Relaxed point defects in Ga2Ti5N3 (R-3m)

Each is one defect in a periodic cell, named by the atoms that it adds and removes. Nearby atoms may have rearranged, and its site needn't be the most stable one. Unless it was free, the lattice is the bulk crystal's, which may come from another functional.

One Ga vacancy (Ga17N27Ti45), relaxed in r2SCAN:
89
Lattice="-2.9984 3.4622 15.6802 -7.4959 -4.3278 15.6802 -1.4992 -0.8656 31.3603" pbc="T T T"
Ti -2.994 -1.728 6.682
Ti -1.492 0.861 6.685
N -1.501 -0.867 7.836
Ga -2.998 -1.731 11.156
Ga -1.499 0.866 11.155
Ti -4.5 -2.598 13.316
Ti -2.999 0.001 13.318
N -5.999 -3.464 14.441
N -4.497 -0.866 14.441
N -1.5 -0.866 14.44
N -2.998 1.734 14.441
Ti -7.496 -4.328 15.692
Ti -2.998 -1.731 15.675
N -4.515 -2.607 16.948
N -2.999 0.019 16.948
Ti -2.998 1.739 18.049
Ti -6.004 -3.466 18.05
Ti -4.497 -0.866 18.05
Ti -1.498 -0.865 18.05
Ga -6.028 -1.794 20.203
Ga -2.999 -1.731 20.2
Ga -4.459 0.925 20.202
Ti -6.005 -3.467 22.366
Ti -7.496 -0.871 22.364
Ti -4.5 -0.864 22.363
Ti -1.497 -0.864 22.363
Ti -2.999 1.74 22.365
N -7.496 -2.594 23.517
N -4.511 -2.605 23.495
N -5.998 0.001 23.506
N -2.998 0.017 23.496
Ti -7.495 -4.327 24.664
Ti -5.994 -1.73 24.661
Ti -2.998 -1.731 24.659
Ti -4.498 0.864 24.66
Ga -5.997 -3.462 26.836
Ga -7.496 -0.865 26.834
Ga -4.495 -0.866 26.834
Ga -1.5 -0.866 26.835
Ga -2.998 1.731 26.835
Ti -7.497 -4.328 28.996
Ti -8.996 -1.731 28.991
Ti -5.997 -1.731 28.993
Ti -2.999 -1.731 28.991
Ti -4.497 0.864 28.998
N -7.495 -2.597 30.121
N -4.499 -2.597 30.122
N -5.997 0.001 30.121
N -2.996 -0.001 30.121
Ti -8.992 -3.46 31.369
Ti -5.997 -3.463 31.368
Ti -7.496 -0.87 31.369
Ti -4.498 -0.869 31.369
N -7.493 -4.326 32.613
N -8.99 -1.734 32.611
N -5.997 -1.734 32.613
N -3.004 -1.734 32.611
N -4.481 0.856 32.629
Ti -7.501 -2.593 33.737
Ti -4.493 -2.594 33.736
Ti -5.997 0 33.73
Ti -2.991 -0.004 33.729
Ga -5.997 -3.462 35.886
Ga -9.033 -3.405 35.883
Ga -7.566 -0.861 35.883
Ga -4.427 -0.862 35.882
Ti -7.501 -2.594 38.044
Ti -5.997 -0.003 38.043
N -7.494 -4.327 39.187
N -8.993 -1.732 39.197
N -5.997 -1.733 39.186
N -4.483 0.857 39.176
Ti -8.994 -3.464 40.341
Ti -5.995 -3.461 40.341
Ti -7.494 -0.864 40.341
Ti -4.499 -0.865 40.341
Ga -7.495 -2.597 42.514
Ga -5.996 0.002 42.514
Ti -8.996 -3.462 44.671
Ti -7.496 -0.866 44.673
N -8.995 -1.73 45.802
Ti -10.491 -2.595 47.049
Ti -7.499 -2.594 47.049
Ti -6 0.002 47.049
N -8.995 -3.456 48.292
N -7.499 -0.864 48.293
Ti -8.995 -1.737 49.417
Ga -10.464 -2.658 51.563
Ti -10.496 -2.595 56.022
